Relaxed structures: Fr4ZnSb2

In Fr4ZnSb2, every Fr atom was replaced by K, Rb or Cs. Each began in the structure of Fr4ZnSb2, and the atoms and the lattice relaxed within its symmetry.

Fr4ZnSb2 (R-3m), relaxed in PBEsol+SOC (our DFT code):
{"group": "R-3m", "cell": {"a": 6.461, "c": 30.228}, "sites": [["Fr", "6c", 0, 0, 0.2084], ["Fr", "6c", 0, 0, 0.3721], ["Sb", "6c", 0, 0, 0.082], ["Zn", "3a", 0, 0, 0]]}

Fr4ZnSb2 (R-3m), relaxed in r2SCAN+SOC (our DFT code):
{"group": "R-3m", "cell": {"a": 6.611, "c": 30.702}, "sites": [["Fr", "6c", 0, 0, 0.2084], ["Fr", "6c", 0, 0, 0.371], ["Sb", "6c", 0, 0, 0.0809], ["Zn", "3a", 0, 0, 0]]}

Fr4ZnSb2 (R-3m), relaxed in B1WC (VASP):
{"group": "R-3m", "cell": {"a": 6.483, "c": 30.28}, "sites": [["Fr", "6c", 0, 0, 0.2084], ["Fr", "6c", 0, 0, 0.3722], ["Sb", "6c", 0, 0, 0.0817], ["Zn", "3a", 0, 0, 0]]}

K4ZnSb2 (R-3m), relaxed in r2SCAN+SOC (our DFT code):
{"group": "R-3m", "cell": {"a": 6.001, "c": 28.811}, "sites": [["K", "6c", 0, 0, 0.2085], ["K", "6c", 0, 0, 0.381], ["Sb", "6c", 0, 0, 0.0858], ["Zn", "3a", 0, 0, 0]]}

K4ZnSb2 (R-3m), relaxed in B1WC (VASP):
{"group": "R-3m", "cell": {"a": 5.964, "c": 28.625}, "sites": [["K", "6c", 0, 0, 0.2087], ["K", "6c", 0, 0, 0.3825], ["Sb", "6c", 0, 0, 0.0861], ["Zn", "3a", 0, 0, 0]]}

Rb4ZnSb2 (R-3m), relaxed in r2SCAN+SOC (our DFT code):
{"group": "R-3m", "cell": {"a": 6.253, "c": 29.594}, "sites": [["Rb", "6c", 0, 0, 0.2084], ["Rb", "6c", 0, 0, 0.3768], ["Sb", "6c", 0, 0, 0.0837], ["Zn", "3a", 0, 0, 0]]}

Rb4ZnSb2 (R-3m), relaxed in B1WC (VASP):
{"group": "R-3m", "cell": {"a": 6.19, "c": 29.319}, "sites": [["Rb", "6c", 0, 0, 0.2085], ["Rb", "6c", 0, 0, 0.3787], ["Sb", "6c", 0, 0, 0.0842], ["Zn", "3a", 0, 0, 0]]}

Cs4ZnSb2 (R-3m), relaxed in PBEsol+SOC (our DFT code):
{"group": "R-3m", "cell": {"a": 6.397, "c": 29.977}, "sites": [["Cs", "6c", 0, 0, 0.2084], ["Cs", "6c", 0, 0, 0.3727], ["Sb", "6c", 0, 0, 0.0825], ["Zn", "3a", 0, 0, 0]]}

Cs4ZnSb2 (R-3m), relaxed in r2SCAN+SOC (our DFT code):
{"group": "R-3m", "cell": {"a": 6.522, "c": 30.432}, "sites": [["Cs", "6c", 0, 0, 0.2078], ["Cs", "6c", 0, 0, 0.3713], ["Sb", "6c", 0, 0, 0.0814], ["Zn", "3a", 0, 0, 0]]}

Cs4ZnSb2 (R-3m), relaxed in B1WC (VASP):
{"group": "R-3m", "cell": {"a": 6.424, "c": 30.028}, "sites": [["Cs", "6c", 0, 0, 0.2079], ["Cs", "6c", 0, 0, 0.3735], ["Sb", "6c", 0, 0, 0.0822], ["Zn", "3a", 0, 0, 0]]}

Cs4ZnSb2 (R-3m), held on the lattice of Fr4ZnSb2, relaxed in HSE06 (our DFT code):
{"group": "R-3m", "cell": {"a": 6.656, "c": 30.772}, "sites": [["Cs", "6c", 0, 0, 0.2082], ["Cs", "6c", 0, 0, 0.3767], ["Sb", "6c", 0, 0, 0.0815], ["Zn", "3a", 0, 0, 0]]}

Cs4ZnSb2 (R-3m), held on the lattice of Fr4ZnSb2, relaxed in PBEsol (VASP):
{"group": "R-3m", "cell": {"a": 6.477, "c": 30.27}, "sites": [["Cs", "6c", 0, 0, 0.2079], ["Cs", "6c", 0, 0, 0.3733], ["Sb", "6c", 0, 0, 0.0821], ["Zn", "3a", 0, 0, 0]]}

Cs4ZnSb2 (R-3m), held on the lattice of Fr4ZnSb2, relaxed in r2SCAN (our DFT code):
{"group": "R-3m", "cell": {"a": 6.626, "c": 30.746}, "sites": [["Cs", "6c", 0, 0, 0.208], ["Cs", "6c", 0, 0, 0.3724], ["Sb", "6c", 0, 0, 0.0809], ["Zn", "3a", 0, 0, 0]]}

Cs4ZnSb2 (R-3m), held on the lattice of Fr4ZnSb2, relaxed in r2SCAN+SOC (our DFT code):
{"group": "R-3m", "cell": {"a": 6.613, "c": 30.706}, "sites": [["Cs", "6c", 0, 0, 0.2079], ["Cs", "6c", 0, 0, 0.3723], ["Sb", "6c", 0, 0, 0.081], ["Zn", "3a", 0, 0, 0]]}

Cs4ZnSb2 (R-3m), held on the lattice of Fr4ZnSb2, relaxed in B1WC (VASP):
{"group": "R-3m", "cell": {"a": 6.488, "c": 30.258}, "sites": [["Cs", "6c", 0, 0, 0.2081], ["Cs", "6c", 0, 0, 0.3742], ["Sb", "6c", 0, 0, 0.0819], ["Zn", "3a", 0, 0, 0]]}
